Relaxed surfaces of Se18Bi25MnPbThS3 (P1)

Miller indices refer to the conventional cell with roughly a = 11.2 Å, b = 11.2 Å, c = 15.3 Å, alpha = 90.1°, beta = 68.7°, gamma = 120.1°. A slab's termination, or an adsorbate's site, needn't be the most stable one. Unless it was free, the lattice is the bulk crystal's, which may come from another functional.

A (001) slab with H added as an adsorbate (25 Bi, 1 H, 1 Mn, 1 Pb, 3 S, 18 Se and 1 Th atoms, net moment 5 μB), relaxed in r2SCAN with the first 31 atoms held:
50
Lattice="11.1442 0 0 5.5703 9.6681 0 0 0 26.8941" pbc="T T F"
Bi 1.598 1.817 6.337
Bi 8.702 0.454 6.354
Bi 5.554 3.211 6.384
Bi 9.551 4.607 6.386
Bi 13.518 5.983 6.413
Bi 6.36 7.331 6.393
Bi 10.331 8.725 6.412
Bi 11.114 0 8.118
Bi 3.957 1.374 8.176
Bi 7.95 2.753 8.165
Bi 11.941 4.094 8.162
Bi 4.768 5.501 8.191
Bi 8.741 6.884 8.201
Bi 12.727 8.29 8.197
Se 10.306 2.302 11.038
Se 11.181 6.321 10.963
Se 15.108 7.795 11.027
Se 7.846 9.245 10.99
Se 6.366 1.173 11.132
Se 3.341 3.619 11.172
Se 7.054 4.985 11.165
Bi 8.653 0.555 12.507
Bi 1.647 1.813 12.523
Bi 9.503 4.623 12.492
Bi 13.536 5.898 12.487
Bi 6.317 7.338 12.506
Pb 10.375 8.791 12.468
Mn 5.587 3.227 12.641
Se 4.026 1.513 14.397
Se 7.817 2.751 14.375
Se 4.844 5.395 14.389
Se 16.708 9.663 14.548
Se 11.903 4.255 14.585
Se 8.782 6.878 14.554
Se 12.7 8.154 14.597
Bi 6.43 0.874 16.323
Bi 10.341 2.348 16.343
Bi 3.31 3.474 16.259
Bi 7.116 5.026 16.304
Bi 15.264 7.933 16.275
Th 11.01 6.465 16.371
Bi 7.955 9.217 16.374
S 9.515 4.582 17.693
S 13.505 5.998 17.722
S 10.339 8.763 17.695
Se 8.786 0.436 17.854
Se 1.568 1.843 17.853
Se 5.587 3.145 17.868
Se 6.423 7.376 17.864
H 13.419 6.201 19.049

A (001) slab with H added as an adsorbate (25 Bi, 1 H, 1 Mn, 1 Pb, 3 S, 18 Se and 1 Th atoms, net moment 5 μB), relaxed in r2SCAN with the first 31 atoms held:
50
Lattice="11.1442 0 0 5.5703 9.6681 0 0 0 26.8941" pbc="T T F"
Bi 1.598 1.817 6.337
Bi 8.702 0.454 6.354
Bi 5.554 3.211 6.384
Bi 9.551 4.607 6.386
Bi 13.518 5.983 6.413
Bi 6.36 7.331 6.393
Bi 10.331 8.725 6.412
Bi 11.114 0 8.118
Bi 3.957 1.374 8.176
Bi 7.95 2.753 8.165
Bi 11.941 4.094 8.162
Bi 4.768 5.501 8.191
Bi 8.741 6.884 8.201
Bi 12.727 8.29 8.197
Se 10.306 2.302 11.038
Se 11.181 6.321 10.963
Se 15.108 7.795 11.027
Se 7.846 9.245 10.99
Se 6.366 1.173 11.132
Se 3.341 3.619 11.172
Se 7.054 4.985 11.165
Bi 8.653 0.555 12.507
Bi 1.647 1.813 12.523
Bi 9.503 4.623 12.492
Bi 13.536 5.898 12.487
Bi 6.317 7.338 12.506
Pb 10.375 8.791 12.468
Mn 5.587 3.227 12.641
Se 4.026 1.513 14.397
Se 7.817 2.751 14.375
Se 4.844 5.395 14.389
Se 11.147 0.016 14.535
Se 11.898 4.242 14.578
Se 8.827 6.865 14.604
Se 12.69 8.169 14.593
Bi 7.323 5.259 16.23
Bi 6.359 0.81 16.291
Bi 10.248 2.253 16.314
Bi 3.139 3.681 16.259
Bi 15.163 7.776 16.327
Bi 7.922 9.351 16.341
Th 11.19 6.436 16.498
S 9.529 4.601 17.687
S 13.594 5.971 17.707
S 10.348 8.776 17.682
Se 8.743 0.383 17.838
Se 1.509 1.898 17.845
Se 6.457 7.414 17.835
Se 5.462 3.048 18.014
H 4.655 2.14 18.844

A (001) slab with OH added as an adsorbate (25 Bi, 1 H, 1 Mn, 1 O, 1 Pb, 3 S, 18 Se and 1 Th atoms, net moment 4.7 μB), relaxed in r2SCAN with the first 31 atoms held:
51
Lattice="11.1442 0 0 5.5703 9.6681 0 0 0 26.8941" pbc="T T F"
Bi 1.598 1.817 6.337
Bi 8.702 0.454 6.354
Bi 5.554 3.211 6.384
Bi 9.551 4.607 6.386
Bi 13.518 5.983 6.413
Bi 6.36 7.331 6.393
Bi 10.331 8.725 6.412
Bi 11.114 0 8.118
Bi 3.957 1.374 8.176
Bi 7.95 2.753 8.165
Bi 11.941 4.094 8.162
Bi 4.768 5.501 8.191
Bi 8.741 6.884 8.201
Bi 12.727 8.29 8.197
Se 10.306 2.302 11.038
Se 11.181 6.321 10.963
Se 15.108 7.795 11.027
Se 7.846 9.245 10.99
Se 6.366 1.173 11.132
Se 3.341 3.619 11.172
Se 7.054 4.985 11.165
Bi 8.653 0.555 12.507
Bi 1.647 1.813 12.523
Bi 9.503 4.623 12.492
Bi 13.536 5.898 12.487
Bi 6.317 7.338 12.506
Pb 10.375 8.791 12.468
Mn 5.587 3.227 12.641
Se 4.026 1.513 14.397
Se 7.817 2.751 14.375
Se 4.844 5.395 14.389
Se 0.001 -0.001 14.31
Se 11.881 4.263 14.521
Se 8.868 6.84 14.564
Se 12.682 8.146 14.575
Bi 6.325 0.932 16.325
Bi 10.275 2.243 16.273
Bi 3.222 3.671 16.319
Bi 7.165 5.063 16.329
Bi 15.147 7.779 16.257
Bi 7.94 9.267 16.265
Th 11.144 6.437 16.889
S 9.39 4.327 17.656
S 13.835 5.972 17.664
S 10.205 9.011 17.652
Se 8.736 0.368 17.808
Se 1.506 1.871 17.805
Se 6.473 7.386 17.817
Se 5.554 3.198 17.863
O 11.127 6.44 18.946
H 11.12 6.456 19.904

A (001) slab (25 Bi, 1 Mn, 1 Pb, 3 S, 18 Se and 1 Th atoms, net moment 5 μB), relaxed in r2SCAN with the first 31 atoms held:
49
Lattice="11.1442 0 0 5.5703 9.6681 0 0 0 26.8941" pbc="T T F"
Bi 1.598 1.817 6.337
Bi 8.702 0.454 6.354
Bi 5.554 3.211 6.384
Bi 9.551 4.607 6.386
Bi 13.518 5.983 6.413
Bi 6.36 7.331 6.393
Bi 10.331 8.725 6.412
Bi 11.114 0 8.118
Bi 3.957 1.374 8.176
Bi 7.95 2.753 8.165
Bi 11.941 4.094 8.162
Bi 4.768 5.501 8.191
Bi 8.741 6.884 8.201
Bi 12.727 8.29 8.197
Se 10.306 2.302 11.038
Se 11.181 6.321 10.963
Se 15.108 7.795 11.027
Se 7.846 9.245 10.99
Se 6.366 1.173 11.132
Se 3.341 3.619 11.172
Se 7.054 4.985 11.165
Bi 8.653 0.555 12.507
Bi 1.647 1.813 12.523
Bi 9.503 4.623 12.492
Bi 13.536 5.898 12.487
Bi 6.317 7.338 12.506
Pb 10.375 8.791 12.468
Mn 5.587 3.227 12.641
Se 4.026 1.513 14.397
Se 7.817 2.751 14.375
Se 4.844 5.395 14.389
Se 0.008 0 14.47
Se 11.901 4.225 14.514
Se 8.819 6.854 14.542
Se 12.708 8.191 14.541
Bi 6.351 0.923 16.346
Bi 10.305 2.261 16.329
Bi 3.23 3.647 16.321
Bi 7.165 5.066 16.349
Bi 15.127 7.774 16.321
Bi 7.937 9.248 16.32
Th 11.146 6.442 16.388
S 10.335 8.766 17.644
S 9.551 4.565 17.654
S 13.557 5.995 17.655
Se 8.754 0.414 17.842
Se 1.551 1.848 17.84
Se 6.416 7.369 17.845
Se 5.562 3.191 17.881
